Relaxed structures from a DFT study of Hf(OiPr)4 adsorbed on bare Ru(0001)

They can include metastable forms and reference structures, such as a clean host or a free molecule. Learned potentials proposed many of the starting structures, and made any amorphous part.

A slab (C12H28HfO4Ru100), relaxed in r2SCAN+rVV10 with the first 50 atoms held:
145
Lattice="13.485 0 0 -6.7425 11.6784 0 0 0 30" pbc="T T F"
Ru 0 1.557 5
Ru 2.697 1.557 5
Ru 5.394 1.557 5
Ru 8.091 1.557 5
Ru 10.788 1.557 5
Ru -1.349 3.893 5
Ru 1.349 3.893 5
Ru 4.045 3.893 5
Ru 6.742 3.893 5
Ru 9.44 3.893 5
Ru -2.697 6.229 5
Ru 0 6.229 5
Ru 2.697 6.229 5
Ru 5.394 6.229 5
Ru 8.091 6.229 5
Ru -4.045 8.564 5
Ru -1.349 8.564 5
Ru 1.349 8.564 5
Ru 4.045 8.564 5
Ru 6.742 8.564 5
Ru -5.394 10.9 5
Ru -2.697 10.9 5
Ru 0 10.9 5
Ru 2.697 10.9 5
Ru 5.394 10.9 5
Ru 1.349 0.779 7.126
Ru 4.045 0.779 7.126
Ru 6.742 0.779 7.126
Ru 9.44 0.779 7.126
Ru 12.136 0.779 7.126
Ru 0 3.114 7.126
Ru 2.697 3.114 7.126
Ru 5.394 3.114 7.126
Ru 8.091 3.114 7.126
Ru 10.788 3.114 7.126
Ru -1.349 5.45 7.126
Ru 1.349 5.45 7.126
Ru 4.045 5.45 7.126
Ru 6.742 5.45 7.126
Ru 9.44 5.45 7.126
Ru -2.697 7.786 7.126
Ru 0 7.786 7.126
Ru 2.697 7.786 7.126
Ru 5.394 7.786 7.126
Ru 8.091 7.786 7.126
Ru -4.045 10.121 7.126
Ru -1.349 10.121 7.126
Ru 1.349 10.121 7.126
Ru 4.045 10.121 7.126
Ru 6.742 10.121 7.126
Ru 10.784 1.547 9.246
Ru 0.008 1.563 9.249
Ru -2.681 6.227 9.233
Ru 5.384 6.23 9.247
Ru 8.066 6.235 9.2
Ru 6.737 8.575 9.248
Ru -5.396 10.899 9.246
Ru 2.7 1.554 9.251
Ru 5.392 1.559 9.259
Ru 8.093 1.566 9.27
Ru -1.351 3.9 9.272
Ru 1.35 3.89 9.261
Ru 4.045 3.893 9.255
Ru 6.755 3.891 9.267
Ru 9.443 3.878 9.263
Ru -0.003 6.226 9.263
Ru 2.696 6.227 9.256
Ru -4.043 8.566 9.253
Ru -1.345 8.571 9.256
Ru 1.345 8.563 9.261
Ru 4.041 8.565 9.254
Ru -2.694 10.903 9.254
Ru -0.002 10.901 9.257
Ru 2.693 10.9 9.257
Ru 5.4 10.889 9.253
Ru 9.398 5.526 11.232
Ru 6.741 0.746 11.31
Ru 9.43 0.732 11.295
Ru 12.163 0.739 11.297
Ru 1.373 0.781 11.3
Ru 4.037 0.769 11.307
Ru 10.841 3.034 11.345
Ru 0.044 3.104 11.292
Ru 2.701 3.107 11.306
Ru 5.378 3.121 11.313
Ru 1.382 5.437 11.302
Ru 4.027 5.464 11.297
Ru 6.743 5.491 11.284
Ru -2.732 7.802 11.295
Ru 0.009 7.803 11.32
Ru 2.718 7.791 11.302
Ru 5.398 7.781 11.306
Ru 8.086 7.79 11.297
Ru -4.044 10.123 11.306
Ru -1.354 10.138 11.307
Ru 1.354 10.124 11.305
Ru 4.035 10.104 11.299
Ru 6.758 10.096 11.301
Ru 8.081 3.121 11.402
Ru -1.363 5.469 11.382
H 12.188 0.347 13.315
O 10.991 2.933 13.498
H 5.37 3.176 13.462
O -1.713 5.595 13.505
H 0.311 7.503 13.451
O 8.221 3.349 13.551
Hf 9.877 4.676 13.615
H 6.699 1.092 13.756
H 0.99 5.139 13.774
H 10.003 1.19 13.969
H 6.04 4.75 14.017
H -1.247 8.111 14.13
C 12.114 0.932 14.26
C 10.864 1.781 14.328
C 5.919 3.696 14.278
C -0.394 7.457 14.313
H -0.47 1.537 14.37
H -3.875 8.215 14.419
C 7.249 3.023 14.546
C -0.827 6.023 14.54
C 7.092 1.522 14.69
C 0.351 5.079 14.668
H 0.014 4.045 14.761
H 8.04 1.033 14.913
H 7.578 6.926 14.948
H 12.1 0.154 15.027
H 5.258 3.619 15.146
O 9.195 5.687 15.114
H 0.178 7.842 15.161
H 6.376 1.284 15.481
H 7.639 3.438 15.488
H 0.967 5.337 15.533
H -1.419 5.99 15.468
C -4.165 8.057 15.462
C 8.467 6.806 15.586
C 10.614 2.245 15.756
H 9.721 2.872 15.827
H -4.715 8.94 15.795
H 11.47 2.82 16.119
H -3.26 7.958 16.069
H 10.469 1.39 16.419
C 8.023 6.545 17.014
H 7.416 5.639 17.066
H 7.43 7.379 17.395
H 8.895 6.414 17.66

A slab (C12H28HfO4Ru100), relaxed in r2SCAN+rVV10 with the first 50 atoms held:
145
Lattice="13.485 0 0 -6.7425 11.6784 0 0 0 30" pbc="T T F"
Ru 0 1.557 5
Ru 2.697 1.557 5
Ru 5.394 1.557 5
Ru 8.091 1.557 5
Ru 10.788 1.557 5
Ru -1.349 3.893 5
Ru 1.349 3.893 5
Ru 4.045 3.893 5
Ru 6.742 3.893 5
Ru 9.44 3.893 5
Ru -2.697 6.229 5
Ru 0 6.229 5
Ru 2.697 6.229 5
Ru 5.394 6.229 5
Ru 8.091 6.229 5
Ru -4.045 8.564 5
Ru -1.349 8.564 5
Ru 1.349 8.564 5
Ru 4.045 8.564 5
Ru 6.742 8.564 5
Ru -5.394 10.9 5
Ru -2.697 10.9 5
Ru 0 10.9 5
Ru 2.697 10.9 5
Ru 5.394 10.9 5
Ru 1.349 0.779 7.126
Ru 4.045 0.779 7.126
Ru 6.742 0.779 7.126
Ru 9.44 0.779 7.126
Ru 12.136 0.779 7.126
Ru 0 3.114 7.126
Ru 2.697 3.114 7.126
Ru 5.394 3.114 7.126
Ru 8.091 3.114 7.126
Ru 10.788 3.114 7.126
Ru -1.349 5.45 7.126
Ru 1.349 5.45 7.126
Ru 4.045 5.45 7.126
Ru 6.742 5.45 7.126
Ru 9.44 5.45 7.126
Ru -2.697 7.786 7.126
Ru 0 7.786 7.126
Ru 2.697 7.786 7.126
Ru 5.394 7.786 7.126
Ru 8.091 7.786 7.126
Ru -4.045 10.121 7.126
Ru -1.349 10.121 7.126
Ru 1.349 10.121 7.126
Ru 4.045 10.121 7.126
Ru 6.742 10.121 7.126
Ru -0.006 1.561 9.249
Ru 4.04 3.895 9.248
Ru 9.439 3.886 9.248
Ru -2.695 6.233 9.241
Ru 2.7 6.231 9.248
Ru 5.393 6.225 9.247
Ru -5.394 10.896 9.24
Ru -2.697 10.899 9.25
Ru -0.006 10.901 9.24
Ru 2.703 10.905 9.25
Ru 2.701 1.558 9.255
Ru 5.391 1.555 9.255
Ru 8.1 1.561 9.261
Ru 10.788 1.557 9.299
Ru -1.352 3.882 9.262
Ru 1.346 3.892 9.254
Ru 6.742 3.893 9.253
Ru -0.001 6.231 9.256
Ru 8.088 6.233 9.254
Ru -4.046 8.565 9.25
Ru -1.35 8.564 9.251
Ru 1.347 8.562 9.256
Ru 4.045 8.567 9.255
Ru 6.745 8.564 9.256
Ru 5.386 10.908 9.26
Ru 1.383 0.776 11.291
Ru 4.056 0.778 11.307
Ru 6.702 0.797 11.287
Ru 2.707 3.122 11.3
Ru 5.392 3.111 11.304
Ru 8.039 3.127 11.295
Ru 0.036 3.152 11.297
Ru 4.047 5.449 11.303
Ru -1.311 5.473 11.288
Ru 1.347 5.452 11.304
Ru 6.731 5.452 11.299
Ru 9.42 5.477 11.291
Ru -2.692 7.796 11.304
Ru -0.006 7.779 11.307
Ru 2.702 7.776 11.3
Ru 5.399 7.784 11.304
Ru 8.087 7.793 11.308
Ru -4.038 10.111 11.304
Ru -1.36 10.119 11.303
Ru 1.336 10.092 11.291
Ru 4.06 10.07 11.296
Ru 6.746 10.079 11.287
Ru 9.369 0.73 11.382
Ru 12.223 0.741 11.382
Ru 10.775 3.202 11.386
H 9.663 5.345 13.345
H 1.284 10.422 13.345
H 1.128 0.501 13.353
O 9.179 0.448 13.546
O 12.566 0.693 13.549
O 10.646 3.537 13.549
Hf 10.8 1.568 13.872
H 0.58 2.851 13.958
H 8.036 3.6 14.034
H 3.52 9.766 14.12
C 0.376 0.715 14.158
C 9.934 4.617 14.156
C 1.773 11.019 14.161
H 6.699 0.452 14.428
H -1.729 5.676 14.564
H 7.018 10.301 14.633
C 0.672 2.08 14.734
C 8.647 4.126 14.78
C 2.775 10.118 14.845
C 0.656 11.546 15.032
H 1.696 2.122 15.112
H 8.057 4.966 15.149
C -2.625 5.352 15.098
C -6.277 11.249 15.143
H 2.277 9.238 15.257
H -0.016 2.309 15.549
H -3.124 6.232 15.507
H 0.11 10.721 15.494
H 8.856 3.448 15.611
H -5.283 11.211 15.592
H 3.284 10.648 15.652
H 7.805 0.512 15.816
O 10.798 1.612 15.805
H -2.333 4.695 15.921
H 6.464 11.381 15.933
C 10.67 1.831 17.194
H 9.885 2.588 17.342
H -1.198 3.275 17.262
H 9.299 0.18 17.508
H -0.722 1.62 17.68
C 11.97 2.366 17.774
H 4.264 11.455 17.752
C 10.248 0.55 17.895
H 11.842 2.597 18.833
H 10.136 0.725 18.967

A slab (C12H28HfO4Ru100), relaxed in r2SCAN+rVV10 with the first 50 atoms held:
145
Lattice="13.485 0 0 -6.7425 11.6784 0 0 0 30" pbc="T T F"
Ru 0 1.557 5
Ru 2.697 1.557 5
Ru 5.394 1.557 5
Ru 8.091 1.557 5
Ru 10.788 1.557 5
Ru -1.349 3.893 5
Ru 1.349 3.893 5
Ru 4.045 3.893 5
Ru 6.742 3.893 5
Ru 9.44 3.893 5
Ru -2.697 6.229 5
Ru 0 6.229 5
Ru 2.697 6.229 5
Ru 5.394 6.229 5
Ru 8.091 6.229 5
Ru -4.045 8.564 5
Ru -1.349 8.564 5
Ru 1.349 8.564 5
Ru 4.045 8.564 5
Ru 6.742 8.564 5
Ru -5.394 10.9 5
Ru -2.697 10.9 5
Ru 0 10.9 5
Ru 2.697 10.9 5
Ru 5.394 10.9 5
Ru 1.349 0.779 7.126
Ru 4.045 0.779 7.126
Ru 6.742 0.779 7.126
Ru 9.44 0.779 7.126
Ru 12.136 0.779 7.126
Ru 0 3.114 7.126
Ru 2.697 3.114 7.126
Ru 5.394 3.114 7.126
Ru 8.091 3.114 7.126
Ru 10.788 3.114 7.126
Ru -1.349 5.45 7.126
Ru 1.349 5.45 7.126
Ru 4.045 5.45 7.126
Ru 6.742 5.45 7.126
Ru 9.44 5.45 7.126
Ru -2.697 7.786 7.126
Ru 0 7.786 7.126
Ru 2.697 7.786 7.126
Ru 5.394 7.786 7.126
Ru 8.091 7.786 7.126
Ru -4.045 10.121 7.126
Ru -1.349 10.121 7.126
Ru 1.349 10.121 7.126
Ru 4.045 10.121 7.126
Ru 6.742 10.121 7.126
Ru 6.74 3.895 9.247
Ru -0.005 6.234 9.239
Ru 5.396 6.229 9.249
Ru 8.088 6.226 9.246
Ru -1.348 8.565 9.249
Ru 1.348 8.564 9.248
Ru -2.696 10.897 9.238
Ru 0 10.9 9.25
Ru 2.692 10.902 9.24
Ru 5.402 10.907 9.249
Ru 0 1.559 9.299
Ru 2.689 1.561 9.255
Ru 5.396 1.557 9.257
Ru 8.089 1.556 9.256
Ru 10.797 1.561 9.261
Ru -1.349 3.886 9.259
Ru 1.347 3.883 9.253
Ru 4.043 3.891 9.257
Ru 9.441 3.892 9.254
Ru -2.701 6.232 9.252
Ru 2.697 6.232 9.259
Ru -4.044 8.562 9.252
Ru 4.043 8.561 9.258
Ru 6.743 8.567 9.253
Ru -5.402 10.907 9.259
Ru 4.082 0.779 11.292
Ru 6.75 0.777 11.309
Ru 9.399 0.798 11.288
Ru 2.747 3.143 11.296
Ru 5.4 3.117 11.305
Ru 8.094 3.113 11.304
Ru 10.746 3.133 11.303
Ru 6.741 5.45 11.304
Ru 9.434 5.449 11.301
Ru -1.387 5.48 11.287
Ru 1.374 5.477 11.29
Ru 4.051 5.45 11.306
Ru -2.698 7.791 11.305
Ru 0 7.802 11.3
Ru 2.695 7.786 11.305
Ru 5.4 7.776 11.301
Ru 8.095 7.782 11.302
Ru -4.039 10.077 11.284
Ru -1.341 10.113 11.301
Ru 1.337 10.119 11.304
Ru 4.036 10.093 11.29
Ru 6.756 10.068 11.295
Ru 1.436 0.734 11.381
Ru 12.064 0.736 11.385
Ru -0.003 3.21 11.384
H 4.001 10.39 13.33
H 3.724 0.198 13.431
H 0.847 5.463 13.388
O 11.828 0.464 13.527
O 1.738 0.698 13.567
O 0.124 3.543 13.551
H -1.604 5.521 13.784
Hf -0.009 1.579 13.863
H 6.287 9.846 14.107
C 4.474 11.008 14.142
C 2.961 0.34 14.231
C 0.398 4.802 14.172
H -4.298 9.928 14.213
H 9.373 0.388 14.446
H 3.598 2.366 14.528
C -0.897 5.434 14.622
H 2.363 4.259 14.848
C 5.509 10.14 14.822
C -3.971 10.691 14.928
H -0.721 6.44 15.01
C 3.342 11.475 15.028
C 3.421 1.468 15.124
H 5.049 9.224 15.199
C 1.431 4.644 15.264
H -1.371 4.824 15.395
H -3.032 10.359 15.375
H 2.815 10.618 15.451
H 4.36 1.196 15.61
H 1.636 5.615 15.718
H 5.973 10.673 15.657
H -4.728 10.782 15.713
H 10.473 0.413 15.843
O -0.138 1.557 15.786
H 2.676 1.681 15.894
H 1.072 3.961 16.037
H 11.173 2.645 16.781
C -0.538 1.464 17.135
H 12.4 0.517 17.256
H -0.94 3.563 17.424
C -1.473 2.611 17.478
H 1.337 0.597 17.772
H 1.253 2.359 17.938
C 0.685 1.431 18.036
H 11.618 2.496 18.49
H 0.388 1.319 19.08

A slab (C12H28HfO4Ru100), relaxed in r2SCAN+rVV10 with the first 50 atoms held:
145
Lattice="13.485 0 0 -6.7425 11.6784 0 0 0 30" pbc="T T F"
Ru 0 1.557 5
Ru 2.697 1.557 5
Ru 5.394 1.557 5
Ru 8.091 1.557 5
Ru 10.788 1.557 5
Ru -1.349 3.893 5
Ru 1.349 3.893 5
Ru 4.045 3.893 5
Ru 6.742 3.893 5
Ru 9.44 3.893 5
Ru -2.697 6.229 5
Ru 0 6.229 5
Ru 2.697 6.229 5
Ru 5.394 6.229 5
Ru 8.091 6.229 5
Ru -4.045 8.564 5
Ru -1.349 8.564 5
Ru 1.349 8.564 5
Ru 4.045 8.564 5
Ru 6.742 8.564 5
Ru -5.394 10.9 5
Ru -2.697 10.9 5
Ru 0 10.9 5
Ru 2.697 10.9 5
Ru 5.394 10.9 5
Ru 1.349 0.779 7.126
Ru 4.045 0.779 7.126
Ru 6.742 0.779 7.126
Ru 9.44 0.779 7.126
Ru 12.136 0.779 7.126
Ru 0 3.114 7.126
Ru 2.697 3.114 7.126
Ru 5.394 3.114 7.126
Ru 8.091 3.114 7.126
Ru 10.788 3.114 7.126
Ru -1.349 5.45 7.126
Ru 1.349 5.45 7.126
Ru 4.045 5.45 7.126
Ru 6.742 5.45 7.126
Ru 9.44 5.45 7.126
Ru -2.697 7.786 7.126
Ru 0 7.786 7.126
Ru 2.697 7.786 7.126
Ru 5.394 7.786 7.126
Ru 8.091 7.786 7.126
Ru -4.045 10.121 7.126
Ru -1.349 10.121 7.126
Ru 1.349 10.121 7.126
Ru 4.045 10.121 7.126
Ru 6.742 10.121 7.126
Ru 2.693 1.562 9.249
Ru 5.398 1.558 9.241
Ru 8.089 1.56 9.25
Ru -1.352 3.893 9.247
Ru 9.437 3.889 9.248
Ru 2.694 6.225 9.241
Ru 8.087 6.232 9.24
Ru -1.349 8.564 9.249
Ru 4.049 8.565 9.248
Ru 6.74 8.562 9.25
Ru -5.393 10.903 9.247
Ru 2.699 10.898 9.247
Ru -0.003 1.554 9.251
Ru 10.791 1.558 9.251
Ru 1.351 3.894 9.25
Ru 4.051 3.899 9.282
Ru 6.733 3.896 9.282
Ru -2.693 6.229 9.253
Ru -0.001 6.226 9.254
Ru 5.395 6.221 9.283
Ru -4.049 8.564 9.254
Ru 1.345 8.568 9.253
Ru -2.698 10.897 9.254
Ru 0.002 10.902 9.253
Ru 5.391 10.904 9.251
Ru 4.041 0.746 11.29
Ru 1.341 0.78 11.302
Ru 6.773 0.752 11.288
Ru 9.442 0.775 11.308
Ru 12.137 0.779 11.306
Ru -0.003 3.114 11.305
Ru 2.643 3.106 11.294
Ru 8.127 3.073 11.291
Ru 10.789 3.106 11.305
Ru -1.336 5.442 11.306
Ru 1.312 5.44 11.29
Ru 9.47 5.46 11.29
Ru -2.685 7.794 11.3
Ru -0.013 7.789 11.3
Ru 2.673 7.807 11.29
Ru 5.414 7.837 11.291
Ru 8.096 7.825 11.289
Ru -4.055 10.113 11.304
Ru -1.343 10.107 11.299
Ru 1.349 10.134 11.305
Ru 4.054 10.126 11.303
Ru 6.745 10.125 11.306
Ru 5.374 3.054 11.382
Ru 4.003 5.498 11.387
Ru 6.806 5.46 11.384
H 2.694 7.548 13.345
H 4.374 0.846 13.354
H 9.219 5.645 13.35
O 5.23 2.714 13.563
O 7.17 5.481 13.558
O 3.777 5.8 13.564
Hf 5.385 4.67 13.913
H 2.618 2.474 13.999
H 8.698 3.382 14.138
H 4.982 8.104 14.106
C 4.576 1.593 14.166
C 8.463 5.518 14.169
C 3.166 6.945 14.165
H 8.386 7.647 14.427
H 1.336 5.874 14.503
H 6.448 0.636 14.605
C 3.252 2.009 14.764
C 4.208 7.817 14.829
C 8.756 4.206 14.859
C 8.556 6.754 15.034
C 5.536 0.932 15.13
H 2.716 1.139 15.147
C 2.042 6.49 15.066
H 3.752 8.736 15.202
H 9.765 4.212 15.274
H -3.939 6.828 15.489
H 1.507 7.353 15.467
H 5.081 0.041 15.567
H 3.406 2.717 15.581
H 8.042 4.026 15.666
H 4.675 7.291 15.665
O 5.355 4.7 15.842
H 7.801 6.718 15.824
H 5.798 1.629 15.931
H 2.443 5.904 15.897
C 5.243 4.913 17.235
H 3.175 4.266 17.305
H 4.997 5.974 17.389
H 7.364 5.242 17.534
H 4.352 3.006 17.71
H 6.837 3.567 17.772
C 4.119 4.068 17.813
C 6.563 4.614 17.924
H 3.99 4.289 18.874
H 6.478 4.793 18.997

The free adsorbate (C12H28HfO4), relaxed in r2SCAN+rVV10:
45
C12H28HfO4
Hf -0.465 0.147 0.177
C -1.224 1.45 3.907
C -1.227 2.234 2.604
C -0.084 3.235 2.539
O -1.145 1.347 1.519
H -1.338 2.117 4.764
H -0.282 0.907 4.011
H -2.041 0.727 3.917
H -2.179 2.777 2.519
H 0.872 2.713 2.624
H -0.155 3.964 3.348
H -0.099 3.769 1.587
C 2.459 0.135 -2.439
C 1.988 1.331 -1.627
C 1.288 2.368 -2.49
O 1.119 0.896 -0.61
H 2.936 -0.601 -1.792
H 3.172 0.439 -3.207
H 1.603 -0.337 -2.929
H 2.857 1.797 -1.142
H 0.949 3.205 -1.878
H 0.417 1.918 -2.973
H 1.957 2.75 -3.263
C 2.027 -2.8 0.835
C 0.717 -2.581 1.574
C 0.935 -2.25 3.042
O -0.006 -1.544 0.959
H 2.637 -1.895 0.889
H 1.838 -3.026 -0.215
H 2.59 -3.626 1.273
H 0.11 -3.495 1.504
H 1.549 -1.35 3.132
H -0.019 -2.068 3.537
H 1.444 -3.068 3.555
C -2.27 -2.245 -2.177
C -2.533 -0.748 -2.203
C -2.173 -0.128 -3.543
O -1.799 -0.115 -1.185
H -2.512 -2.659 -1.197
H -1.213 -2.44 -2.38
H -2.867 -2.761 -2.931
H -3.599 -0.57 -2.005
H -2.348 0.948 -3.524
H -2.769 -0.564 -4.348
H -1.117 -0.303 -3.762

A slab (C12H28HfO4Ru100), relaxed in rev-vdW-DF2 with the first 50 atoms held:
145
Lattice="13.5565 0 0 -6.7782 11.7403 0 0 0 30.159" pbc="T T F"
Ru 0 1.565 5.027
Ru 2.711 1.565 5.027
Ru 5.423 1.565 5.027
Ru 8.134 1.565 5.027
Ru 10.845 1.565 5.027
Ru -1.356 3.914 5.027
Ru 1.356 3.914 5.027
Ru 4.066 3.914 5.027
Ru 6.778 3.914 5.027
Ru 9.49 3.914 5.027
Ru -2.711 6.262 5.027
Ru 0 6.262 5.027
Ru 2.711 6.262 5.027
Ru 5.423 6.262 5.027
Ru 8.134 6.262 5.027
Ru -4.066 8.609 5.027
Ru -1.356 8.609 5.027
Ru 1.356 8.609 5.027
Ru 4.066 8.609 5.027
Ru 6.778 8.609 5.027
Ru -5.423 10.958 5.027
Ru -2.711 10.958 5.027
Ru 0 10.958 5.027
Ru 2.711 10.958 5.027
Ru 5.423 10.958 5.027
Ru 1.356 0.783 7.164
Ru 4.066 0.783 7.164
Ru 6.778 0.783 7.164
Ru 9.49 0.783 7.164
Ru 12.2 0.783 7.164
Ru 0 3.131 7.164
Ru 2.711 3.131 7.164
Ru 5.423 3.131 7.164
Ru 8.134 3.131 7.164
Ru 10.845 3.131 7.164
Ru -1.356 5.479 7.164
Ru 1.356 5.479 7.164
Ru 4.066 5.479 7.164
Ru 6.778 5.479 7.164
Ru 9.49 5.479 7.164
Ru -2.711 7.827 7.164
Ru 0 7.827 7.164
Ru 2.711 7.827 7.164
Ru 5.423 7.827 7.164
Ru 8.134 7.827 7.164
Ru -4.066 10.175 7.164
Ru -1.356 10.175 7.164
Ru 1.356 10.175 7.164
Ru 4.066 10.175 7.164
Ru 6.778 10.175 7.164
Ru 8.11 6.268 9.248
Ru 0.007 1.572 9.296
Ru 2.713 1.562 9.298
Ru 5.42 1.567 9.305
Ru 8.135 1.576 9.318
Ru 10.84 1.558 9.296
Ru -1.36 3.921 9.326
Ru 1.355 3.912 9.306
Ru 4.066 3.914 9.302
Ru 6.79 3.912 9.316
Ru 9.494 3.897 9.316
Ru -2.695 6.261 9.284
Ru -0.004 6.259 9.311
Ru 2.71 6.26 9.303
Ru 5.413 6.264 9.296
Ru -4.065 8.612 9.3
Ru -1.353 8.616 9.302
Ru 1.352 8.609 9.307
Ru 4.062 8.611 9.299
Ru 6.772 8.62 9.296
Ru 5.427 10.947 9.3
Ru -5.425 10.957 9.294
Ru -2.709 10.961 9.3
Ru -0.003 10.96 9.305
Ru 2.707 10.96 9.303
Ru 6.775 5.52 11.347
Ru 9.448 5.554 11.294
Ru 9.481 0.736 11.357
Ru 12.226 0.742 11.353
Ru 1.376 0.786 11.36
Ru 4.059 0.776 11.368
Ru 6.773 0.754 11.369
Ru 10.899 3.048 11.418
Ru 0.045 3.119 11.353
Ru 2.717 3.124 11.367
Ru 5.401 3.136 11.368
Ru 1.387 5.469 11.363
Ru 4.051 5.49 11.358
Ru -2.745 7.846 11.357
Ru 0.01 7.847 11.374
Ru 2.726 7.832 11.362
Ru 5.425 7.824 11.367
Ru 8.127 7.832 11.357
Ru -4.066 10.176 11.367
Ru -1.361 10.189 11.367
Ru 1.357 10.176 11.365
Ru 4.057 10.162 11.36
Ru 6.792 10.154 11.362
Ru 8.119 3.138 11.472
Ru -1.369 5.501 11.452
H 12.319 0.423 13.416
O 11.045 2.952 13.591
H 5.41 3.33 13.59
O 8.259 3.376 13.624
O -1.723 5.62 13.581
H 0.245 7.584 13.593
Hf 9.927 4.704 13.693
H 6.655 1.14 13.796
H 1.002 5.188 13.848
H 10.08 1.19 14.088
H 6.132 4.833 14.259
H -1.301 8.131 14.349
C 12.202 0.967 14.388
C 10.938 1.801 14.443
C 5.983 3.759 14.447
H -0.456 1.58 14.547
C -0.429 7.476 14.479
C 7.3 3.031 14.642
C -0.839 6.022 14.643
H -3.949 8.305 14.615
C 7.107 1.526 14.734
C 0.356 5.088 14.743
H 0.034 4.038 14.804
H 8.055 0.997 14.895
H 12.17 0.157 15.134
H 7.588 6.942 15.067
O 9.24 5.727 15.189
H 5.331 3.635 15.328
H 0.161 7.824 15.341
H 6.414 1.274 15.552
H 7.74 3.395 15.592
H 0.97 5.331 15.625
H -1.441 5.939 15.572
C 8.481 6.811 15.712
C -4.248 8.09 15.653
C 10.684 2.277 15.873
H 9.783 2.904 15.946
H -4.829 8.948 16.024
H 11.544 2.862 16.238
H -3.341 7.986 16.27
H 10.543 1.417 16.543
H 7.432 5.545 17.129
C 8.027 6.47 17.126
H 7.409 7.279 17.542
H 8.9 6.324 17.78

A slab (C12H28HfO4Ru100), relaxed in vdW-DF2 with the first 50 atoms held:
145
Lattice="13.9732 0 0 -6.9866 12.1011 0 0 0 31.086" pbc="T T F"
Ru 0 1.613 5.181
Ru 2.795 1.613 5.181
Ru 5.589 1.613 5.181
Ru 8.384 1.613 5.181
Ru 11.178 1.613 5.181
Ru -1.398 4.034 5.181
Ru 1.398 4.034 5.181
Ru 4.191 4.034 5.181
Ru 6.986 4.034 5.181
Ru 9.782 4.034 5.181
Ru -2.795 6.455 5.181
Ru 0 6.455 5.181
Ru 2.795 6.455 5.181
Ru 5.589 6.455 5.181
Ru 8.384 6.455 5.181
Ru -4.191 8.874 5.181
Ru -1.398 8.874 5.181
Ru 1.398 8.874 5.181
Ru 4.191 8.874 5.181
Ru 6.986 8.874 5.181
Ru -5.589 11.295 5.181
Ru -2.795 11.295 5.181
Ru 0 11.295 5.181
Ru 2.795 11.295 5.181
Ru 5.589 11.295 5.181
Ru 1.398 0.807 7.384
Ru 4.191 0.807 7.384
Ru 6.986 0.807 7.384
Ru 9.782 0.807 7.384
Ru 12.575 0.807 7.384
Ru 0 3.227 7.384
Ru 2.795 3.227 7.384
Ru 5.589 3.227 7.384
Ru 8.384 3.227 7.384
Ru 11.178 3.227 7.384
Ru -1.398 5.647 7.384
Ru 1.398 5.647 7.384
Ru 4.191 5.647 7.384
Ru 6.986 5.647 7.384
Ru 9.782 5.647 7.384
Ru -2.795 8.068 7.384
Ru 0 8.068 7.384
Ru 2.795 8.068 7.384
Ru 5.589 8.068 7.384
Ru 8.384 8.068 7.384
Ru -4.191 10.487 7.384
Ru -1.398 10.487 7.384
Ru 1.398 10.487 7.384
Ru 4.191 10.487 7.384
Ru 6.986 10.487 7.384
Ru 8.36 6.46 9.529
Ru 0.004 1.621 9.579
Ru 2.795 1.612 9.582
Ru 5.586 1.615 9.585
Ru 8.383 1.631 9.609
Ru 11.171 1.609 9.584
Ru -1.406 4.046 9.626
Ru 1.395 4.033 9.588
Ru 4.19 4.035 9.587
Ru 6.998 4.031 9.604
Ru 9.786 4.016 9.616
Ru -2.781 6.451 9.576
Ru -0.008 6.452 9.598
Ru 2.791 6.453 9.587
Ru 5.576 6.459 9.583
Ru -4.194 8.879 9.586
Ru -1.396 8.881 9.584
Ru 1.391 8.874 9.589
Ru 4.186 8.877 9.581
Ru 6.979 8.884 9.58
Ru -5.592 11.294 9.581
Ru -2.796 11.298 9.584
Ru -0.004 11.299 9.589
Ru 2.789 11.299 9.588
Ru 5.593 11.285 9.584
Ru 1.412 0.812 11.705
Ru 4.183 0.804 11.713
Ru 6.976 0.78 11.71
Ru 9.772 0.759 11.702
Ru 12.6 0.758 11.688
Ru 0.047 3.212 11.697
Ru 2.801 3.221 11.713
Ru 5.558 3.23 11.703
Ru 1.427 5.643 11.706
Ru 4.174 5.657 11.706
Ru 6.976 5.691 11.688
Ru 9.739 5.728 11.656
Ru -2.832 8.093 11.7
Ru 0.013 8.095 11.707
Ru 2.803 8.074 11.708
Ru 5.588 8.068 11.712
Ru 8.379 8.069 11.702
Ru -4.193 10.49 11.713
Ru -1.401 10.502 11.714
Ru 1.393 10.486 11.711
Ru 4.182 10.482 11.707
Ru 6.996 10.47 11.71
Ru 11.245 3.128 11.788
Ru 8.349 3.241 11.838
Ru -1.406 5.682 11.816
H 12.871 0.75 14.002
O -1.806 5.796 14.03
O 11.361 3.061 14.123
O 8.499 3.565 14.073
Hf 10.249 4.833 14.147
H 5.663 3.609 14.225
H 0.029 7.883 14.283
H 6.87 1.31 14.354
H 0.968 5.467 14.379
H 10.526 1.247 14.701
C 12.663 1.164 14.998
C 11.332 1.916 15.033
H 6.427 5.03 14.958
C 6.262 3.957 15.076
C -0.607 7.641 15.146
H -1.512 8.248 15.087
C 7.394 1.68 15.243
C 7.591 3.199 15.166
H 0.022 4.199 15.175
C 0.298 5.254 15.22
C -0.947 6.147 15.167
H -4.361 8.491 15.199
H 8.349 1.158 15.318
H -0.479 1.822 15.264
H 12.64 0.316 15.688
O 9.595 5.853 15.693
H 7.821 6.889 15.847
H 5.67 3.789 15.981
H -0.053 7.919 16.047
H 6.787 1.424 16.117
H 8.098 3.531 16.081
H 0.855 5.436 16.144
H -1.558 5.95 16.059
C -4.505 8.221 16.248
C 8.791 6.847 16.362
C 11.04 2.41 16.463
H 10.091 2.944 16.528
H -3.529 8.204 16.742
H -5.121 8.992 16.719
H 11.837 3.078 16.803
H 10.991 1.56 17.148
C 8.566 6.413 17.817
H 8.08 5.435 17.856
H 9.524 6.344 18.342
H 7.933 7.134 18.341
